Relaxed surfaces of Cu2HfCl6 (R-3)

Miller indices refer to the conventional cell with roughly a = 6.5 Å, c = 17.3 Å. A slab's termination, or an adsorbate's site, needn't be the most stable one. Unless it was free, the lattice is the bulk crystal's, which may come from another functional.

A (0001) slab (18 Cl, 6 Cu and 3 Hf atoms), relaxed in r2SCAN+rVV10:
27
Lattice="6.2995 0 0 -3.1497 5.4555 0 0 0 29.6095" pbc="T T F"
Cl 0.935 1.765 7.48
Cl -2.088 3.763 7.48
Cl 1.154 5.383 7.48
Cu 3.15 1.819 7.743
Hf 0 0 8.91
Cu 0 3.637 10.319
Cl 1.987 0.083 10.376
Cl 5.234 1.679 10.376
Cl 2.228 3.693 10.376
Cu 0 0 13.428
Cl 1.071 1.955 13.359
Cl -1.992 3.551 13.359
Cl 0.921 5.405 13.359
Hf 0 3.637 14.805
Cu 3.15 1.819 16.182
Cl -0.921 1.869 16.25
Cl 1.992 3.723 16.25
Cl -1.071 5.319 16.25
Cl 4.215 0.139 19.233
Cl 1.163 1.735 19.233
Cl 4.071 3.581 19.233
Cu 0 3.637 19.29
Hf 3.15 1.819 20.699
Cu 0 0 21.866
Cl 2.215 0.053 22.13
Cl 5.146 1.891 22.13
Cl 2.088 3.511 22.13

A (10-14) slab (24 Cl, 8 Cu and 4 Hf atoms), relaxed in r2SCAN+rVV10:
36
Lattice="6.2995 0 0 0 9.343 0 0 0 29.6024" pbc="T T F"
Cl 4.598 8.617 7.624
Cl 1.287 1.248 8.111
Cl 1.129 7.377 9.342
Cu 3.134 8.364 9.336
Hf 5.958 0.025 9.501
Cl 4.691 2.104 9.66
Cu 2.47 1.661 10.033
Cl 2 3.878 10.86
Cl 4.46 8.333 11.142
Cl 1.053 0.595 11.598
Cl 5.11 5.017 11.871
Cu 6.241 2.028 12.949
Hf 3.063 4.261 13.017
Cl 2.157 6.542 13.042
Cl 4.021 1.974 13.121
Cu 6.219 6.438 13.172
Cl 1.124 3.387 14.264
Cl 5.296 8.06 14.397
Cl 4.153 4.682 15.205
Cl 2.026 0.012 15.339
Cu 3.23 6.304 16.43
Cl 5.429 1.425 16.482
Cl 0.992 6.2 16.56
Hf 0.087 8.482 16.585
Cu 3.208 1.371 16.654
Cl 4.339 7.726 17.732
Cl 2.096 2.804 18.005
Cl 4.989 4.409 18.46
Cl 1.15 8.864 18.743
Cu 0.68 1.738 19.57
Cl 4.759 1.295 19.942
Hf 3.491 3.374 20.101
Cu 0.016 4.378 20.266
Cl 2.021 5.366 20.26
Cl 1.863 2.151 21.491
Cl 4.851 4.125 21.978

A (01-15) slab (24 Cl, 8 Cu and 4 Hf atoms), relaxed in r2SCAN+rVV10:
36
Lattice="6.2995 0 0 3.1497 10.8192 0 0 0 28.2118" pbc="T T F"
Cl 7.598 10.349 7.777
Cl 4.45 8.45 8.193
Cu 3.217 10.096 9.17
Cl 7.431 7.366 9.443
Hf 6.149 9.502 9.55
Cl 1.772 0.782 9.702
Cl 4.085 5.583 10.404
Cu 6.295 5.839 10.606
Cl 8.035 10.445 11.042
Cl 7.441 4.092 11.42
Cu 3.084 8.763 11.622
Cl 5.289 8.774 11.755
Cl 4.182 2.73 12.338
Hf 3.132 4.939 12.582
Cl 2.1 7.156 12.893
Cl 0.919 1.033 13.428
Cu 3.148 1.138 13.509
Cl 5.156 5.806 13.707
Cl 7.443 10.326 14.504
Cu 6.302 4.174 14.703
Cl 2.23 4.279 14.783
Cl 4.2 8.976 15.319
Hf 6.317 0.373 15.629
Cl 5.267 2.582 15.874
Cl 7.31 7.357 16.457
Cu 3.216 7.368 16.589
Cl 2.009 1.22 16.791
Cl 4.564 5.686 17.169
Cu 6.304 10.293 17.606
Cl 8.514 10.548 17.808
Cl 1.378 4.53 18.51
Hf 6.45 6.629 18.662
Cl 5.168 8.765 18.768
Cu 3.083 6.036 19.042
Cl 8.149 7.681 20.018
Cl 5.001 5.782 20.435

A (11-26) slab (30 Cl, 10 Cu and 5 Hf atoms), relaxed in r2SCAN+rVV10 with the first 21 atoms held:
45
Lattice="9.343 0 0 -4.2474 10.0504 0 0 0 28.3951" pbc="T T F"
Cl 7.182 3.153 11.792
Hf -2.551 8.793 12.052
Cl 1.307 4.383 12.311
Cl -0.268 7.953 12.367
Cl 2.517 1.012 12.495
Cu -0.276 5.806 13.053
Cu 4.518 5.858 13.196
Cl 5.972 0.601 13.754
Cl 4.509 3.711 13.882
Cl 2.935 7.28 13.938
Hf 6.792 2.87 14.198
Cl -0.268 2.03 14.513
Cl -2.941 8.511 14.457
Cl -1.731 5.14 14.641
Cu 4.819 9.934 15.199
Cu 0.27 9.985 15.342
Cl 1.724 4.729 15.9
Cl 0.262 7.838 16.028
Cl 2.935 1.358 16.084
Hf 2.545 6.998 16.344
Cl 6.402 2.588 16.603
Cl 1.845 5.086 7.336
Cl 0.698 2.432 9.239
Cl -0.915 5.329 9.531
Hf 1.494 4.919 9.615
Cl -1.8 8.968 9.688
Cu -0.136 7.375 9.948
Cl 2.125 7.229 10.049
Cl 3.726 3.975 10.092
Cu 2.182 2.511 10.956
Cu -0.49 1.865 11.065
Cl 5.884 6.559 11.598
Cl 4.58 9.718 11.562
Cl 4.757 6.073 16.833
Cl 3.453 9.232 16.797
Cu 4.731 3.876 17.33
Cu 2.06 3.23 17.439
Cl 0.515 1.765 18.303
Cl -2.132 8.562 18.346
Cu 0.13 8.417 18.448
Cl 1.794 6.823 18.707
Hf 2.747 0.822 18.78
Cl 5.156 0.412 18.864
Cl 3.544 3.309 19.156
Cl 2.396 0.655 21.059

A (0001) slab (24 Cl, 8 Cu and 4 Hf atoms), relaxed in r2SCAN+rVV10 with the first 10 atoms held:
36
Lattice="6.2995 0 0 -3.1497 5.4555 0 0 0 35.473" pbc="T T F"
Hf 0 3.637 14.805
Cu 3.15 1.819 16.173
Cl -0.897 1.866 16.246
Cl 1.982 3.745 16.246
Cl -1.085 5.3 16.246
Cl 4.235 0.156 19.227
Cl 1.167 1.71 19.227
Cl 4.047 3.589 19.227
Cu 0 3.637 19.3
Hf 3.15 1.819 20.668
Cl 0.935 1.765 7.48
Cl -2.088 3.763 7.48
Cl 1.154 5.383 7.48
Cu 3.15 1.819 7.743
Hf 0 0 8.91
Cu 0 3.637 10.319
Cl 1.987 0.083 10.376
Cl 5.234 1.679 10.376
Cl 2.228 3.693 10.376
Cu 0 0 13.428
Cl 1.071 1.955 13.359
Cl -1.992 3.551 13.359
Cl 0.921 5.405 13.359
Cu 0 0 22.046
Cl 2.228 0.05 22.114
Cl 5.142 1.905 22.114
Cl 2.079 3.5 22.114
Cl 0.922 1.762 25.097
Cl -2.084 3.776 25.097
Cl 1.163 5.372 25.097
Cu 3.15 1.819 25.154
Hf 0 0 26.563
Cu 0 3.637 27.73
Cl 1.996 0.073 27.993
Cl 5.238 1.692 27.993
Cl 2.215 3.69 27.993
